Relaxed surfaces of V8N (P42/mnm)

Miller indices refer to the conventional cell with roughly a = 8.7 Å, c = 3.0 Å. A slab's termination, or an adsorbate's site, needn't be the most stable one. Unless it was free, the lattice is the bulk crystal's, which may come from another functional.

A (110) slab (4 N and 32 V atoms), relaxed in RPBE with the first 22 atoms held:
36
Lattice="2.9932 0 0 0 12.428 0 0 0 25.5947" pbc="T T F"
V 0 0 6.262
V 0 3.172 6.416
V 0 9.256 6.416
V 0 6.214 6.631
V 1.497 1.581 7.616
V 1.497 10.847 7.616
V 1.497 4.632 7.832
V 1.497 7.796 7.832
V 0 0 8.929
V 0 3.027 9.246
V 0 9.401 9.246
V 0 6.214 9.458
N 0 0 10.851
V 1.497 1.393 10.851
V 1.497 4.268 10.851
N 1.497 6.214 10.851
V 1.497 8.16 10.851
V 1.497 11.035 10.851
V 0 6.214 12.244
V 0 3.027 12.455
V 0 9.401 12.455
V 0 0 12.796
V 1.497 4.596 13.893
V 1.497 7.832 13.893
V 1.497 1.577 14.072
V 1.497 10.851 14.072
V 0 6.214 15.176
V 0 3.161 15.483
V 0 9.267 15.483
V 0 0 15.689
V 1.497 4.917 16.912
V 1.497 7.511 16.912
V 1.497 1.86 16.97
V 1.497 10.568 16.97
N 1.497 0 17.101
N 0 6.214 17.262

A (110) slab with N added as an adsorbate (9 N and 64 V atoms), relaxed in RPBE with the first 44 atoms held:
73
Lattice="5.9865 0 0 0 12.428 0 0 0 25.5947" pbc="T T F"
V 0 0 6.262
V 2.993 0 6.262
V 0 3.172 6.416
V 2.993 3.172 6.416
V 0 9.256 6.416
V 2.993 9.256 6.416
V 0 6.214 6.631
V 2.993 6.214 6.631
V 1.497 1.581 7.616
V 4.49 1.581 7.616
V 1.497 10.847 7.616
V 4.49 10.847 7.616
V 1.497 4.632 7.832
V 4.49 4.632 7.832
V 1.497 7.796 7.832
V 4.49 7.796 7.832
V 0 0 8.929
V 2.993 0 8.929
V 0 3.027 9.246
V 2.993 3.027 9.246
V 0 9.401 9.246
V 2.993 9.401 9.246
V 0 6.214 9.458
V 2.993 6.214 9.458
N 0 0 10.851
N 2.993 0 10.851
V 1.497 1.393 10.851
V 4.49 1.393 10.851
V 1.497 4.268 10.851
V 4.49 4.268 10.851
N 1.497 6.214 10.851
N 4.49 6.214 10.851
V 1.497 8.16 10.851
V 4.49 8.16 10.851
V 1.497 11.035 10.851
V 4.49 11.035 10.851
V 0 6.214 12.244
V 2.993 6.214 12.244
V 0 3.027 12.455
V 2.993 3.027 12.455
V 0 9.401 12.455
V 2.993 9.401 12.455
V 0 0 12.796
V 2.993 0 12.796
V 1.497 4.599 13.903
V 4.489 4.599 13.903
V 1.509 7.817 13.867
V 4.478 7.817 13.867
V 1.499 1.579 14.086
V 4.487 1.579 14.086
V 1.505 10.853 14.054
V 4.481 10.853 14.054
V 0 6.247 15.169
V 2.993 6.26 15.192
V 0 9.26 15.318
V 0 3.168 15.491
V 2.993 3.179 15.493
V 2.993 9.296 15.489
V 0 12.4 15.706
V 2.993 12.405 15.71
V 1.525 5.008 16.889
V 4.462 5.008 16.889
V 1.5 1.83 16.955
V 4.486 1.83 16.955
V 1.416 7.645 16.988
V 4.57 7.645 16.988
V 1.386 10.517 17.035
V 4.6 10.517 17.035
N 1.506 12.395 17.111
N 4.481 12.395 17.111
N 0 6.228 17.243
N 2.993 6.338 17.271
N 0 9.121 17.41

A (110) slab with N added as an adsorbate (9 N and 64 V atoms), relaxed in RPBE with the first 50 atoms held:
73
Lattice="5.9865 0 0 0 12.428 0 0 0 25.5947" pbc="T T F"
N 0 6.214 5.836
N 2.993 6.214 5.836
N 1.497 0 6.031
N 4.49 0 6.031
V 1.497 1.862 6.15
V 4.49 1.862 6.15
V 1.497 4.917 6.188
V 4.49 4.917 6.188
V 1.497 7.511 6.188
V 4.49 7.511 6.188
V 1.497 10.566 6.15
V 4.49 10.566 6.15
V 0 0 7.432
V 2.993 0 7.432
V 0 3.17 7.629
V 2.993 3.17 7.629
V 0 9.258 7.629
V 2.993 9.258 7.629
V 0 6.214 7.922
V 2.993 6.214 7.922
V 1.497 1.604 9.057
V 4.49 1.604 9.057
V 1.497 10.824 9.057
V 4.49 10.824 9.057
V 1.497 4.61 9.217
V 4.49 4.61 9.217
V 1.497 7.818 9.217
V 4.49 7.818 9.217
V 0 0 10.298
V 2.993 0 10.298
V 0 3.027 10.64
V 2.993 3.027 10.64
V 0 9.401 10.64
V 2.993 9.401 10.64
V 0 6.214 10.851
V 2.993 6.214 10.851
N 0 0 12.244
N 2.993 0 12.244
V 1.497 1.393 12.244
V 4.49 1.393 12.244
V 1.497 4.268 12.244
V 4.49 4.268 12.244
N 1.497 6.214 12.244
N 4.49 6.214 12.244
V 1.497 8.16 12.244
V 4.49 8.16 12.244
V 1.497 11.035 12.244
V 4.49 11.035 12.244
V 0 6.214 13.637
V 2.993 6.214 13.637
V 0.002 3.013 13.889
V 2.991 3.013 13.889
V 0.017 9.395 13.853
V 2.976 9.395 13.853
V 0.021 0.038 14.165
V 2.972 0.038 14.165
V 1.497 4.627 15.28
V 4.49 4.627 15.281
V 1.497 7.806 15.291
V 4.49 7.82 15.277
V 4.49 10.846 15.277
V 1.496 1.577 15.544
V 4.49 1.559 15.517
V 1.496 10.848 15.499
V 0.003 6.268 16.458
V 2.99 6.268 16.458
V 0.004 3.123 16.7
V 2.989 3.124 16.7
V 3.104 9.414 16.806
V 5.876 9.414 16.806
V 3.096 12.204 16.924
V 5.884 12.204 16.924
N 4.49 10.795 17.37

A (110) slab (8 N and 64 V atoms), relaxed in RPBE with the first 44 atoms held:
72
Lattice="5.9865 0 0 0 12.428 0 0 0 25.5947" pbc="T T F"
V 0 0 6.262
V 2.993 0 6.262
V 0 3.172 6.416
V 2.993 3.172 6.416
V 0 9.256 6.416
V 2.993 9.256 6.416
V 0 6.214 6.631
V 2.993 6.214 6.631
V 1.497 1.581 7.616
V 4.49 1.581 7.616
V 1.497 10.847 7.616
V 4.49 10.847 7.616
V 1.497 4.632 7.832
V 4.49 4.632 7.832
V 1.497 7.796 7.832
V 4.49 7.796 7.832
V 0 0 8.929
V 2.993 0 8.929
V 0 3.027 9.246
V 2.993 3.027 9.246
V 0 9.401 9.246
V 2.993 9.401 9.246
V 0 6.214 9.458
V 2.993 6.214 9.458
N 0 0 10.851
N 2.993 0 10.851
V 1.497 1.393 10.851
V 4.49 1.393 10.851
V 1.497 4.268 10.851
V 4.49 4.268 10.851
N 1.497 6.214 10.851
N 4.49 6.214 10.851
V 1.497 8.16 10.851
V 4.49 8.16 10.851
V 1.497 11.035 10.851
V 4.49 11.035 10.851
V 0 6.214 12.244
V 2.993 6.214 12.244
V 0 3.027 12.455
V 2.993 3.027 12.455
V 0 9.401 12.455
V 2.993 9.401 12.455
V 0 0 12.796
V 2.993 0 12.796
V 1.501 4.598 13.89
V 4.485 4.598 13.89
V 1.502 7.828 13.891
V 4.485 7.828 13.891
V 1.503 1.581 14.066
V 4.484 1.581 14.066
V 1.503 10.847 14.068
V 4.484 10.847 14.068
V 0 6.214 15.171
V 2.993 6.214 15.183
V 0 3.17 15.459
V 2.993 3.152 15.498
V 0 9.258 15.46
V 2.993 9.279 15.503
V 0 0 15.687
V 2.993 0.001 15.684
V 1.5 4.919 16.911
V 4.487 4.919 16.911
V 1.5 7.514 16.915
V 4.487 7.514 16.915
V 1.43 1.862 16.975
V 4.556 1.862 16.975
V 1.424 10.567 16.976
V 4.563 10.567 16.976
N 1.518 0.001 17.089
N 4.468 0.001 17.089
N 0 6.217 17.255
N 2.993 6.218 17.274

A (110) slab (4 N and 32 V atoms), relaxed in r2SCAN with the first 17 atoms held:
36
Lattice="2.9588 0 0 0 12.2729 0 0 0 25.4541" pbc="T T F"
V 0 2.995 10.453
V 0 9.278 10.453
V 0 6.136 10.659
N 0 0 12.038
V 1.479 1.379 12.038
V 1.479 4.211 12.038
N 1.479 6.136 12.038
V 1.479 8.062 12.038
V 1.479 10.894 12.038
V 0 6.136 13.416
V 0 2.995 13.623
V 0 9.278 13.623
V 0 0 13.963
V 1.479 4.551 15.032
V 1.479 7.721 15.032
V 1.479 1.585 15.179
V 1.479 10.688 15.179
V 0 0 7.512
V 0 3.119 7.665
V 0 9.154 7.665
V 0 6.136 7.882
V 1.479 1.564 8.85
V 1.479 10.709 8.85
V 1.479 4.575 9.054
V 1.479 7.697 9.054
V 0 0 10.134
V 0 6.136 16.309
V 0 3.129 16.599
V 0 9.144 16.599
V 0 0 16.783
V 1.479 1.847 18.049
V 1.479 4.851 18.025
V 1.479 7.422 18.025
V 1.479 10.426 18.049
N 1.479 0 18.159
N 0 6.136 18.373

A (110) slab (8 N and 64 V atoms), relaxed in r2SCAN with the first 28 atoms held:
72
Lattice="2.9588 0 0 0 24.5457 0 0 0 26.8329" pbc="T T F"
N 0 0 12.038
V 1.479 1.379 12.038
V 1.479 4.211 12.038
N 1.479 6.136 12.038
V 1.479 8.062 12.038
V 1.479 10.894 12.038
N 0 12.273 12.038
V 1.479 13.652 12.038
V 1.479 16.484 12.038
N 1.479 18.409 12.038
V 1.479 20.335 12.038
V 1.479 23.167 12.038
V 0 6.136 13.416
V 0 18.409 13.416
V 0 2.995 13.623
V 0 9.278 13.623
V 0 15.268 13.623
V 0 21.551 13.623
V 0 0 13.963
V 0 12.273 13.963
V 1.479 4.551 15.032
V 1.479 7.721 15.032
V 1.479 16.824 15.032
V 1.479 19.994 15.032
V 1.479 1.585 15.179
V 1.479 10.688 15.179
V 1.479 13.858 15.179
V 1.479 22.961 15.179
V 0 0 7.493
V 0 3.119 7.637
V 0 21.427 7.637
V 0 9.023 7.713
V 0 15.523 7.713
V 0 6.09 7.861
V 0 18.456 7.861
V 1.479 1.554 8.826
V 1.479 22.992 8.826
V 1.479 10.628 8.866
V 1.479 13.917 8.866
V 1.479 4.56 9.044
V 1.479 19.985 9.044
V 1.479 7.689 9.096
V 1.479 16.856 9.096
V 0 0 10.127
V 0 12.273 10.111
V 0 2.969 10.418
V 0 21.577 10.418
V 0 9.296 10.464
V 0 15.25 10.464
V 0 6.124 10.644
V 0 18.422 10.644
V 0 6.122 16.311
V 0 18.424 16.311
V 0 3.115 16.607
V 0 9.141 16.593
V 0 15.405 16.593
V 0 21.431 16.607
V 0 0 16.746
V 0 12.273 16.79
V 1.479 4.833 18.045
V 1.479 7.401 18.018
V 1.479 10.424 18.042
V 1.479 14.122 18.042
V 1.479 17.144 18.018
V 1.479 19.713 18.045
N 1.479 0 18.147
V 1.479 1.967 18.186
N 1.479 12.273 18.16
V 1.479 22.578 18.186
N 0 6.123 18.376
N 0 18.423 18.376
V 0 0 19.335

A (100) slab (4 N and 32 V atoms), relaxed in r2SCAN:
36
Lattice="2.9588 0 0 0 8.6782 0 0 0 30.3003" pbc="T T F"
V 1.479 2.911 7.236
V 0 1.019 7.692
V 1.479 7.647 7.678
V 0 5.515 7.858
N 1.479 4.298 8.506
V 0 3.336 9.583
V 1.479 1.122 9.689
V 0 7.693 9.768
V 1.479 5.646 9.968
V 0 1.342 11.634
V 1.479 3.341 11.857
V 0 5.427 11.963
V 1.479 7.686 12.012
N 0 8.66 12.998
V 1.479 0.962 13.967
V 0 3.228 13.967
V 1.479 5.317 14.074
V 0 7.296 14.347
V 1.479 2.957 15.953
V 0 0.978 16.227
V 0 5.302 16.334
V 1.479 7.567 16.333
N 1.479 4.321 17.303
V 1.479 1.088 18.337
V 0 3.347 18.288
V 0 7.68 18.443
V 1.479 5.681 18.666
V 0 1.307 20.332
V 1.479 3.354 20.533
V 0 5.461 20.612
V 1.479 7.675 20.718
N 0 8.637 21.794
V 1.479 1.176 22.442
V 0 3.308 22.622
V 1.479 5.358 22.608
V 0 7.251 23.065

A (210) slab (6 N and 48 V atoms), relaxed in r2SCAN with the first 24 atoms held:
54
Lattice="2.9588 0 0 0 19.4051 0 0 0 26.9258" pbc="T T F"
V 1.479 7.876 11.161
V 1.479 18.021 11.231
V 0 13.184 11.26
V 0 3.272 11.656
N 1.479 9.703 11.77
V 0 16.133 11.884
V 1.479 1.384 12.309
V 0 6.221 12.28
V 1.479 11.529 12.379
V 0 9.267 13.078
V 0 18.866 13.154
V 1.479 4.391 13.311
V 1.479 14.216 13.274
N 0 15.524 13.71
V 1.479 7.252 14.11
V 1.479 16.832 14.146
V 0 2.377 14.343
V 0 12.182 14.267
V 1.479 0.114 15.042
V 0 5.422 15.141
V 1.479 10.259 15.112
V 0 14.915 15.537
N 1.479 1.941 15.651
V 0 8.371 15.765
V 1.479 15.755 7.434
V 0 11.119 7.865
N 1.479 17.533 7.91
V 0 14.026 8.409
V 1.479 9.262 8.507
V 1.479 19.242 8.574
V 0 17.004 9.199
V 0 7.358 9.332
V 1.479 12.124 9.445
V 1.479 2.623 9.593
N 0 3.926 9.689
V 1.479 15.049 10.203
V 1.479 5.147 10.337
V 0 0.526 10.372
V 0 10.145 10.462
V 0 17.82 16.172
V 1.479 3.734 16.323
V 1.479 13.02 16.251
V 0 1.445 16.952
V 1.479 6.48 17.069
V 0 11.101 17.062
V 1.479 15.958 17.251
N 0 7.677 17.709
V 1.479 9.022 17.753
V 0 13.921 17.993
V 1.479 18.878 17.962
V 0 4.23 18.126
V 0 16.997 18.846
V 1.479 2.308 18.924
V 0 0.519 19.585

A (221) slab (10 N and 80 V atoms), relaxed in r2SCAN with the first 35 atoms held:
90
Lattice="10.5038 0 0 3.3339 9.9607 0 0 0 24.4159" pbc="T T F"
N 5.503 3.961 10.746
V 2.711 1.952 11.54
V 13.227 9.521 11.703
V 10.745 2.127 11.76
V 5.475 2.242 11.811
V 8.178 2.197 11.847
V 3.864 4.48 11.811
V 11.664 4.525 11.776
V 12.713 6.779 11.811
V 4.679 7.058 11.847
N 11.588 8.342 11.811
V 5.427 9.514 11.76
V 7.993 9.625 11.776
V 10.463 9.904 11.811
V 9.098 4.596 11.862
V 7.246 7.169 11.862
V 9.949 7.162 11.919
V 6.628 4.771 12.083
N 3.836 2.761 12.876
V 1.044 0.752 13.669
V 11.56 8.321 13.833
V 9.078 0.927 13.89
V 3.808 1.042 13.941
V 2.197 3.28 13.941
V 9.997 3.325 13.906
V 11.046 5.579 13.941
N 9.921 7.142 13.941
V 3.76 8.315 13.89
V 6.327 8.425 13.906
V 8.797 8.704 13.941
V 6.512 0.997 13.976
V 7.431 3.396 13.992
V 3.012 5.858 13.976
V 5.579 5.969 13.992
V 8.282 5.962 14.049
V 6.081 4.377 7.239
N 1.067 0.768 7.381
V 5.53 1.998 7.602
V 8.003 2.079 7.607
V 10.486 2.33 7.628
V 3.65 4.61 7.602
V 4.512 6.929 7.607
V 5.538 9.204 7.628
V 2.677 1.927 7.657
V 11.553 4.62 7.673
V 12.352 7.037 7.673
V 8.048 9.489 7.673
V 10.594 9.48 7.673
V 8.935 4.681 7.818
V 7.275 6.987 7.818
V 9.919 7.14 7.765
V 13.304 9.576 7.79
N 7.151 5.147 8.572
V 4.419 3.181 9.378
V 1.052 0.757 9.609
V 3.753 0.767 9.587
V 6.34 0.874 9.647
V 1.918 3.316 9.587
V 2.841 5.734 9.647
V 8.788 1.137 9.667
V 7.135 3.424 9.675
V 9.839 3.417 9.729
V 5.511 5.679 9.675
V 10.772 5.825 9.723
V 3.868 7.973 9.667
V 6.363 8.246 9.729
V 8.943 8.367 9.723
N 13.249 9.537 9.725
V 11.599 8.349 9.769
V 8.259 5.945 9.972
V 4.93 3.549 14.221
N 2.193 1.578 15.021
V 8.219 2.13 15.918
V 4.628 7.118 15.918
V 9.878 7.11 15.868
V 13.134 9.454 15.906
V 11.01 2.037 15.973
V 9.361 4.392 16.009
V 11.844 4.686 16.03
V 6.658 4.793 15.964
V 12.531 7.071 15.986
V 7.136 7.483 16.009
V 10.683 9.638 15.986
V 8.203 9.744 16.03
V 5.426 9.794 15.973
V 5.726 2.179 16.051
V 3.883 4.738 16.051
V 3.333 2.399 16.33
N 8.27 5.953 16.252
N 0.592 0.426 16.879

A (001) slab (8 N and 64 V atoms), relaxed in r2SCAN:
72
Lattice="8.6782 0 0 0 8.6782 0 0 0 24.9159" pbc="T T F"
N 0 0 7.306
V 1.294 1.294 7.29
V 7.384 7.384 7.29
V 5.267 1.091 7.386
V 7.587 3.412 7.386
V 1.091 5.267 7.386
V 3.412 7.587 7.386
V 3.266 3.266 7.579
V 5.413 5.413 7.579
V 3.331 1.092 8.718
V 1.092 3.331 8.718
V 7.587 5.347 8.718
V 5.347 7.587 8.718
V 7.673 1.006 8.755
V 5.72 2.958 8.755
N 4.339 4.339 8.775
V 2.958 5.72 8.755
V 1.006 7.673 8.755
N 0 0 10.227
V 5.453 0.999 10.236
V 1.345 1.345 10.188
V 7.679 3.225 10.236
V 0.999 5.453 10.236
V 7.333 7.333 10.188
V 3.225 7.679 10.236
V 3.369 3.369 10.285
V 5.309 5.309 10.285
V 7.697 0.982 11.714
V 3.345 1.103 11.718
V 5.703 2.975 11.742
V 1.103 3.345 11.718
V 7.575 5.333 11.718
V 2.975 5.703 11.742
V 5.333 7.575 11.718
V 0.982 7.697 11.714
N 4.339 4.339 11.75
N 0 0 13.166
V 5.442 0.994 13.198
V 1.364 1.364 13.174
V 7.684 3.236 13.198
V 3.357 3.357 13.202
V 5.321 5.321 13.202
V 0.994 5.442 13.198
V 7.314 7.314 13.174
V 3.236 7.684 13.198
V 7.708 0.97 14.631
V 0.97 7.708 14.631
V 3.34 1.114 14.68
V 5.684 2.994 14.728
V 1.114 3.34 14.68
N 4.339 4.339 14.689
V 7.564 5.338 14.68
V 2.994 5.684 14.728
V 5.338 7.564 14.68
N 0 0 16.141
V 5.431 1.008 16.198
V 1.381 1.381 16.161
V 7.67 3.247 16.198
V 3.333 3.333 16.161
V 5.345 5.345 16.161
V 1.008 5.431 16.198
V 7.297 7.297 16.161
V 3.247 7.67 16.198
V 7.605 1.073 17.337
V 1.073 7.605 17.337
V 3.248 0.928 17.53
V 0.928 3.248 17.53
V 7.751 5.43 17.53
V 5.43 7.751 17.53
V 5.633 3.045 17.626
N 4.339 4.339 17.61
V 3.045 5.633 17.626

A (310) slab (8 N and 64 V atoms), relaxed in r2SCAN:
72
Lattice="2.9588 0 0 0 27.4429 0 0 0 25.8151" pbc="T T F"
V 0 24.182 7.698
V 0 10.207 7.892
V 1.479 14.749 8.019
V 1.479 21.996 8.169
V 1.479 8.292 8.282
V 1.479 1.556 8.406
N 0 2.892 8.625
N 1.479 16.44 8.729
V 0 6.331 8.79
V 0 12.953 8.81
V 0 20.075 8.814
V 0 26.834 8.849
V 1.479 3.977 9.447
V 1.479 18.151 9.472
V 1.479 24.753 9.454
V 1.479 10.963 9.615
V 0 15.804 9.914
V 0 22.745 9.906
V 0 1.922 10.438
V 0 8.877 10.359
V 1.479 6.556 10.666
V 1.479 13.755 10.722
V 1.479 20.664 10.941
V 1.479 27.383 10.859
V 0 4.714 11.538
V 0 11.771 11.541
V 0 25.334 11.45
N 1.479 8.237 11.613
V 0 18.547 11.563
N 0 21.909 11.616
V 1.479 16.593 12.117
V 1.479 23.149 12.207
V 1.479 2.772 12.281
V 1.479 9.968 12.443
V 0 14.661 12.522
V 0 7.607 12.812
V 0 0.626 13.003
V 0 21.015 13.293
V 1.479 25.707 13.372
V 1.479 5.461 13.534
V 1.479 12.527 13.608
V 1.479 19.083 13.698
N 0 13.767 14.199
N 1.479 27.439 14.202
V 0 3.519 14.277
V 0 17.128 14.252
V 0 23.905 14.274
V 0 10.342 14.365
V 1.479 15.011 14.874
V 1.479 8.293 14.956
V 1.479 1.677 15.149
V 1.479 21.921 15.093
V 0 6.311 15.377
V 0 26.799 15.456
V 0 12.931 15.909
V 0 19.872 15.901
V 1.479 24.713 16.201
V 1.479 17.525 16.344
V 1.479 4.256 16.368
V 1.479 10.923 16.361
V 0 1.902 17.025
V 0 8.842 16.967
V 0 15.601 17.001
V 0 22.723 17.005
N 1.479 19.236 17.086
N 0 5.341 17.19
V 1.479 6.677 17.41
V 1.479 27.383 17.533
V 1.479 13.68 17.646
V 1.479 20.927 17.796
V 0 25.469 17.923
V 0 11.494 18.117

A (101) slab (8 N and 64 V atoms), relaxed in r2SCAN with the first 26 atoms held:
72
Lattice="8.6782 0 0 0 9.1688 0 0 0 25.8027" pbc="T T F"
V 3.238 2.853 10.844
V 1.101 7.438 10.844
N 0 1.91 11.166
N 4.339 6.494 11.166
V 5.44 0.966 11.488
V 7.577 5.551 11.488
V 1.362 0.621 11.606
V 2.978 5.205 11.606
V 5.336 3.429 12.211
V 7.681 8.013 12.211
V 0.975 3.31 12.252
V 3.364 7.894 12.252
V 3.342 1.345 12.922
V 7.703 1.464 12.881
V 0.997 5.93 12.922
V 5.314 6.049 12.881
V 7.317 4.153 13.527
V 5.701 8.738 13.527
V 3.238 3.808 13.645
V 1.101 8.392 13.645
N 0 2.865 13.967
N 4.339 7.449 13.967
V 5.44 1.921 14.288
V 7.577 6.505 14.288
V 1.362 1.576 14.406
V 2.978 6.16 14.406
V 5.197 3.89 7.66
V 7.821 8.474 7.66
V 7.212 1.927 8.047
V 5.805 6.511 8.047
V 3.416 1.754 8.189
V 0.923 6.339 8.189
N 0.103 0.917 8.267
N 4.236 5.502 8.267
V 7.508 4.435 8.607
V 5.51 9.019 8.607
V 2.927 4.189 8.854
V 1.412 8.774 8.854
V 0.982 2.271 9.439
V 3.357 6.856 9.439
V 5.318 2.449 9.456
V 7.699 7.033 9.456
V 3.359 0.366 10.076
V 7.695 0.51 10.111
V 0.98 4.95 10.076
V 5.322 5.095 10.111
V 7.335 3.192 10.683
V 5.682 7.777 10.683
V 0.962 4.256 15.022
V 5.328 4.397 15.031
V 3.377 8.841 15.022
V 7.689 8.981 15.031
V 3.358 2.285 15.745
V 7.71 2.407 15.729
V 0.982 6.869 15.745
V 5.308 6.991 15.729
V 1.148 0.208 16.423
V 5.726 0.518 16.352
V 3.191 4.792 16.423
V 7.292 5.103 16.352
N 8.64 3.808 16.846
N 4.377 8.392 16.846
V 5.338 2.948 17.081
V 7.68 7.532 17.081
V 1.401 2.608 17.248
V 2.938 7.193 17.248
V 3.333 0.689 17.581
V 7.754 0.823 17.633
V 1.006 5.274 17.581
V 5.263 5.407 17.633
V 3.252 3.446 18.298
V 1.087 8.03 18.298

A (111) slab (8 N and 64 V atoms), relaxed in r2SCAN with the first 27 atoms held:
72
Lattice="9.1688 0 0 0.9548 9.1189 0 0 0 24.6539" pbc="T T F"
V 3.963 0.979 10.679
N 2.675 2.409 10.679
V 1.386 3.84 10.679
V 8.659 5.944 10.679
V 6.814 7.993 10.679
V 5.97 5.378 11.175
V 8.203 3.358 11.323
V 4.194 7.808 11.323
V 1.275 1.148 11.413
V 7.824 0.921 12.043
V 5.74 3.037 11.98
V 3.618 5.392 11.98
N 7.259 6.539 12.012
V 1.731 7.685 12.043
V 3.12 2.81 12.61
V 5.361 0.6 12.7
V 1.155 5.269 12.7
V 8.548 7.699 12.848
V 3.009 0.119 13.344
N 1.72 1.549 13.344
V 0.431 2.98 13.344
V 7.704 5.084 13.344
V 5.859 7.133 13.344
V 5.016 4.518 13.84
V 7.248 2.498 13.988
V 3.239 6.948 13.988
V 0.32 0.288 14.078
V 7.322 2.428 7.575
V 5.009 4.512 7.618
V 3.178 7.029 7.575
V 0.302 0.272 7.689
N 3.576 3.221 7.878
V 4.974 1.893 8.063
V 2.401 4.75 8.063
V 9.779 6.893 8.213
V 7.873 9.008 8.213
V 6.994 6.299 8.378
V 9.209 4.308 8.65
V 5.243 8.71 8.65
V 2.285 2.058 8.776
V 6.71 3.942 9.284
V 4.62 6.263 9.284
N 8.191 7.378 9.306
V 8.798 1.796 9.351
V 2.703 8.563 9.351
V 6.33 1.447 10.031
V 4.067 3.664 9.965
V 2.098 6.145 10.031
V 9.485 8.544 10.196
V 6.887 0.073 14.729
V 4.767 2.177 14.687
V 2.661 4.514 14.687
N 6.293 5.669 14.686
V 0.79 6.842 14.729
V 2.169 1.954 15.305
V 9.339 4.405 15.356
V 5.354 8.83 15.356
V 7.591 6.838 15.498
V 8.598 2.054 15.983
V 6.672 4.213 15.996
V 4.885 6.197 15.996
V 2.938 8.337 15.983
N 0.792 0.713 16.181
V 9.475 8.535 16.547
V 6.179 1.516 16.634
V 4.01 3.612 16.646
V 2.151 5.987 16.634
V 3.79 1.177 17.09
V 1.565 3.647 17.09
N 5.347 4.817 17.137
V 8.965 5.982 17.165
V 6.883 8.294 17.165
